Relaxed point defects in InSnSb (P3m1)

Each is one defect in a periodic cell, named by the atoms that it adds and removes. Nearby atoms may have rearranged, and its site needn't be the most stable one. Unless it was free, the lattice is the bulk crystal's, which may come from another functional.

Ag in place of one In atom (AgIn17Sb18Sn18), relaxed in r2SCAN+rVV10:
54
Lattice="12.8437 0 0 -6.4218 11.123 0 25.6874 14.8306 10.8757" pbc="T T T"
In 2.161 3.729 0.012
In 10.691 3.728 0.013
In 0.005 7.418 0.04
In 4.278 7.395 0.013
In 8.575 7.395 0.013
In -2.112 11.13 0.012
In 2.121 11.13 0.013
Ag 6.425 11.125 0.028
Sn 4.391 9.951 1.866
Sn 8.461 9.951 1.865
Sn 6.426 13.475 1.865
Sn 6.427 6.183 1.963
Sn 10.71 6.183 2.004
Sn 14.986 6.183 2.003
Sn 12.848 9.887 2.003
Sn 2.146 13.597 1.963
Sn 10.707 13.597 1.961
Sb 12.848 4.894 3.586
Sb 6.426 8.656 3.595
Sb 10.663 8.68 3.586
Sb 15.032 8.679 3.588
Sb 4.288 12.36 3.595
Sb 8.566 12.361 3.595
Sb 12.848 12.37 3.632
Sb 10.715 16.065 3.632
Sb 14.982 16.065 3.632
In 12.847 7.417 5.396
In 17.14 7.428 5.442
In 21.402 7.428 5.443
In 15.002 11.129 5.443
In 19.271 11.126 5.429
In 23.538 11.129 5.443
In 17.134 14.82 5.443
In 21.407 14.82 5.443
In 12.848 14.833 5.479
Sn 19.27 13.592 7.403
Sn 23.562 13.603 7.45
Sn 27.823 13.603 7.449
Sn 17.091 17.283 7.411
Sn 21.45 17.283 7.41
Sn 25.692 17.294 7.449
Sn 14.984 21.016 7.403
Sn 23.557 21.016 7.402
Sn 19.27 21.057 7.41
Sb 19.27 16.072 9.024
Sb 17.133 19.775 9.024
Sb 21.408 19.775 9.024
Sb 23.58 16.053 9.101
Sb 27.804 16.052 9.1
Sb 25.692 19.78 9.073
Sb 19.27 23.518 9.101
Sb 23.554 23.483 9.073
Sb 27.83 23.483 9.073
In 32.114 18.541 10.865

Ag in place of one Sn atom (AgIn18Sb18Sn17), relaxed in r2SCAN+rVV10:
54
Lattice="12.8437 0 0 -6.4218 11.123 0 25.6874 14.8306 10.8757" pbc="T T T"
In 12.849 0.303 0.217
In 1.888 3.562 0.216
In 10.968 3.561 0.217
Sn 6.424 6.181 1.88
Sn 10.727 6.204 1.964
Sn 14.971 6.202 1.964
Sn 4.259 9.894 1.958
Sn 8.596 9.895 1.964
Sn 12.848 9.89 2.014
Sn 2.135 13.572 1.958
Sn 10.716 13.572 1.964
Ag 6.428 13.598 2.089
Sb 12.848 4.942 3.576
Sb 8.553 4.952 3.556
Sb 17.143 4.954 3.561
Sb 6.425 8.639 3.556
Sb 10.698 8.648 3.641
Sb 15.002 8.649 3.639
Sb 4.287 12.362 3.573
Sb 8.564 12.363 3.576
Sb 12.85 12.375 3.639
In 19.268 11.111 5.386
In 10.66 11.155 5.422
In 15.038 11.154 5.422
In 8.579 14.84 5.391
In 17.116 14.838 5.386
In 12.85 14.86 5.436
In 6.428 18.485 5.422
In 10.731 18.529 5.436
In 14.964 18.527 5.432
Sn 19.268 13.596 7.321
Sn 23.587 13.606 7.414
Sn 27.799 13.605 7.414
Sn 17.105 17.329 7.409
Sn 21.436 17.331 7.414
Sn 25.692 17.305 7.437
Sn 14.997 20.979 7.409
Sn 19.273 21.014 7.448
Sn 23.541 20.98 7.414
Sb 21.396 12.368 8.996
Sb 29.987 12.37 9
Sb 19.269 16.053 8.996
Sb 25.692 12.38 9.069
Sb 23.537 16.061 9.057
Sb 27.847 16.061 9.056
Sb 21.427 19.768 9.069
Sb 25.692 19.793 9.056
Sb 29.957 19.767 9.063
In 32.111 18.506 10.85
In 29.942 22.263 10.85
In 34.23 14.819 10.867
In 21.44 22.265 10.855
In 25.693 22.275 10.87
In 23.575 25.944 10.87

Ag in place of one Sb atom (AgIn18Sb17Sn18), relaxed in r2SCAN+rVV10:
54
Lattice="12.8437 0 0 -6.4218 11.123 0 25.6874 14.8306 10.8757" pbc="T T T"
In 6.303 3.639 0.078
In 10.822 3.639 0.078
In 2.141 3.711 0.055
In 8.562 7.552 0.078
In -2.138 11.121 0.055
In 6.419 11.121 0.055
Sn 6.397 6.194 1.912
Sn 10.728 6.194 1.912
Sn 2.141 13.566 1.912
Sn 14.984 6.178 1.984
Sn 4.283 9.888 1.984
Sn 12.842 9.888 1.984
Sn 8.562 9.997 2.103
Sn 6.517 13.54 2.103
Sn 10.608 13.54 2.103
Sb 8.562 4.944 3.512
Sb 12.815 4.972 3.614
Sb 17.154 4.972 3.614
Sb 6.412 8.612 3.614
Sb 10.713 8.612 3.614
Sb 4.242 12.37 3.614
Ag 8.562 12.359 3.572
Sb 12.882 12.37 3.614
Sb 14.984 8.651 3.655
In 10.506 11.236 5.267
In 19.462 11.236 5.267
In 8.562 14.604 5.267
In 12.884 14.854 5.424
In 17.085 14.854 5.424
In 14.984 18.492 5.424
In 14.984 11.117 5.474
In 10.698 18.541 5.474
In 19.271 18.541 5.474
Sn 19.232 13.614 7.365
Sn 23.581 13.614 7.365
Sn 27.828 13.611 7.428
Sn 17.111 17.294 7.428
Sn 21.406 17.332 7.426
Sn 25.702 17.294 7.428
Sn 14.984 20.971 7.365
Sn 19.291 20.995 7.426
Sn 23.521 20.995 7.426
Sb 21.406 12.359 8.95
Sb 25.678 12.354 9.041
Sb 29.978 12.354 9.041
Sb 19.274 16.06 9.041
Sb 23.538 16.06 9.041
Sb 17.124 19.785 9.041
Sb 25.688 19.785 9.041
Sb 27.828 16.067 9.111
Sb 21.406 19.774 9.11
In 25.724 22.267 10.853
In 29.932 22.267 10.853
In 27.828 25.912 10.853
